Relaxed structures from a DFT study of the reaction CH3* → CH3(g) (desorption of a radical) at a surface Ga atom on otherwise clean GaAs(111)A-2×2

They can include metastable forms and reference structures, such as a clean host or a free molecule. Learned potentials proposed many of the starting structures, and made any amorphous part.

A slab (As48CGa45H12), relaxed in r2SCAN+rVV10 with the first 33 atoms held:
106
Lattice="13.834 0 0 6.917 11.9806 0 0 0 27.5" pbc="T T F"
H 6.917 0 6
H 3.458 1.997 6
H 10.375 1.997 6
H 13.834 3.994 6
H 3.459 5.99 6
H 10.376 5.99 6
H 6.917 7.987 6
H 10.376 9.984 6
H 17.293 9.984 6
As 0 0 7.53
As 6.917 0 7.53
As 3.458 1.997 7.53
As 10.375 1.997 7.53
As 6.917 3.994 7.53
As 13.834 3.994 7.53
As 3.459 5.99 7.53
As 10.376 5.99 7.53
As 6.917 7.987 7.53
As 13.834 7.987 7.53
As 10.376 9.984 7.53
As 17.293 9.984 7.53
Ga 2.306 0 8.345
Ga 9.223 0 8.345
Ga 5.764 1.997 8.345
Ga 12.681 1.997 8.345
Ga 2.306 3.994 8.345
Ga 9.223 3.994 8.345
Ga 5.764 5.99 8.345
Ga 12.681 5.99 8.345
Ga 9.223 7.987 8.345
Ga 16.14 7.987 8.345
Ga 5.764 9.984 8.345
Ga 12.681 9.984 8.345
As 2.36 -0.001 10.795
As 9.223 0.002 10.766
As 5.738 1.95 10.796
As 12.656 2.04 10.789
As 2.308 3.994 10.767
As 9.278 3.992 10.795
As 12.655 5.942 10.791
As 5.738 6.033 10.795
As 9.223 7.985 10.766
As 16.194 7.988 10.795
As 5.738 9.936 10.792
As 12.656 10.03 10.792
Ga 1.144 1.981 11.563
Ga 8.06 2.013 11.574
Ga 4.631 3.991 11.574
Ga 8.061 5.972 11.569
Ga 14.977 6.006 11.563
Ga 11.549 7.987 11.563
Ga 8.06 9.998 11.564
Ga 14.979 9.97 11.564
Ga 18.466 11.979 11.563
Ga 11.531 3.992 11.721
Ga 4.613 7.985 11.721
Ga 11.53 11.978 11.722
As 11.507 0.018 14.008
As 1.159 2.01 14.015
As 8.084 1.988 14.025
As 4.609 3.992 14.026
As 8.083 5.995 14.018
As 14.994 5.98 14.016
As 11.506 7.968 14.01
As 8.073 9.968 14.016
As 14.993 10.001 14.018
As 11.536 3.989 14.132
As 4.615 7.986 14.14
As 11.529 11.975 14.141
Ga 13.826 0 14.793
Ga 6.933 3.992 14.835
Ga 13.826 7.991 14.79
Ga 6.943 0.009 14.933
Ga 3.444 2.018 14.922
Ga 13.858 3.997 14.93
Ga 3.445 5.967 14.925
Ga 10.36 5.989 14.947
Ga 6.946 7.978 14.929
Ga 10.363 9.949 14.916
Ga 17.285 10.018 14.912
Ga 10.362 1.996 14.96
As 6.942 3.985 17.302
As 13.838 7.996 17.291
As 6.916 11.975 17.293
As 7.186 0.004 17.418
As 10.233 1.778 17.387
As 3.295 2.212 17.408
As 14.132 3.989 17.41
As 17.137 5.748 17.408
As 10.24 6.15 17.378
As 7.204 7.955 17.413
Ga 16.308 8.007 17.435
As 10.221 9.68 17.399
Ga 5.692 9.83 17.439
Ga 12.574 10.141 17.44
As 17.165 10.256 17.399
Ga 9.384 11.943 17.434
Ga 5.673 1.889 17.46
Ga 12.567 2.165 17.45
Ga 12.592 5.853 17.454
Ga 5.671 6.099 17.457
Ga 9.341 3.977 18.153
C 9.207 3.98 20.124
H 8.664 3.099 20.471
H 8.688 4.876 20.47
H 10.207 3.967 20.564

A slab (As48CGa45H12, net moment 1 μB), relaxed in r2SCAN+rVV10 with the first 33 atoms held:
106
Lattice="13.834 0 0 6.917 11.9806 0 0 0 27.5" pbc="T T F"
H 6.917 0 6
H 3.458 1.997 6
H 10.375 1.997 6
H 13.834 3.994 6
H 3.459 5.99 6
H 10.376 5.99 6
H 6.917 7.987 6
H 10.376 9.984 6
H 17.293 9.984 6
As 0 0 7.53
As 6.917 0 7.53
As 3.458 1.997 7.53
As 10.375 1.997 7.53
As 6.917 3.994 7.53
As 13.834 3.994 7.53
As 3.459 5.99 7.53
As 10.376 5.99 7.53
As 6.917 7.987 7.53
As 13.834 7.987 7.53
As 10.376 9.984 7.53
As 17.293 9.984 7.53
Ga 2.306 0 8.345
Ga 9.223 0 8.345
Ga 5.764 1.997 8.345
Ga 12.681 1.997 8.345
Ga 2.306 3.994 8.345
Ga 9.223 3.994 8.345
Ga 5.764 5.99 8.345
Ga 12.681 5.99 8.345
Ga 9.223 7.987 8.345
Ga 16.14 7.987 8.345
Ga 5.764 9.984 8.345
Ga 12.681 9.984 8.345
As 2.36 0 10.795
As 9.223 0.003 10.766
As 5.736 1.953 10.795
As 12.657 2.042 10.79
As 2.308 3.994 10.767
As 9.279 3.995 10.795
As 12.657 5.945 10.79
As 5.737 6.034 10.795
As 9.223 7.986 10.766
As 16.194 7.988 10.795
As 5.738 9.937 10.793
As 12.655 10.03 10.793
Ga 11.549 0 11.562
Ga 1.145 1.981 11.563
Ga 8.059 2.016 11.568
Ga 4.63 3.994 11.575
Ga 8.06 5.973 11.57
Ga 14.978 6.006 11.563
Ga 11.548 7.987 11.563
Ga 8.061 9.998 11.564
Ga 14.978 9.97 11.565
Ga 4.614 -0.001 11.721
Ga 11.533 3.993 11.719
Ga 4.614 7.987 11.721
As 11.508 0.018 14.009
As 1.161 2.009 14.015
As 8.079 1.992 14.017
As 4.607 3.994 14.027
As 8.08 5.999 14.02
As 14.994 5.978 14.016
As 11.507 7.97 14.01
As 8.075 9.967 14.017
As 14.992 10.001 14.018
As 11.538 3.996 14.13
As 4.612 7.99 14.14
As 11.529 11.978 14.139
Ga 6.931 3.996 14.831
Ga 13.828 7.988 14.791
Ga 20.746 11.979 14.789
Ga 6.944 0.009 14.927
Ga 3.446 2.018 14.924
Ga 10.357 1.996 14.938
Ga 13.861 3.991 14.929
Ga 10.358 5.99 14.945
Ga 17.279 5.97 14.926
Ga 6.943 7.98 14.93
Ga 10.367 9.95 14.914
Ga 17.285 10.018 14.913
As 6.922 3.998 17.298
As 13.838 7.997 17.291
As 6.923 11.963 17.289
As 7.198 0.026 17.413
As 10.243 1.844 17.37
As 3.296 2.218 17.41
As 14.14 3.988 17.411
As 17.124 5.765 17.411
As 10.242 6.155 17.377
As 7.196 7.964 17.417
Ga 16.313 8.021 17.432
As 10.241 9.691 17.399
Ga 5.679 9.822 17.437
Ga 12.6 10.142 17.438
As 17.158 10.275 17.398
Ga 9.399 11.946 17.428
Ga 5.67 1.887 17.458
Ga 12.601 2.134 17.454
Ga 12.595 5.838 17.453
Ga 5.663 6.107 17.46
Ga 9.3 3.998 18.168
C 9.175 3.992 20.138
H 8.617 3.12 20.482
H 8.673 4.895 20.489
H 10.176 3.959 20.574
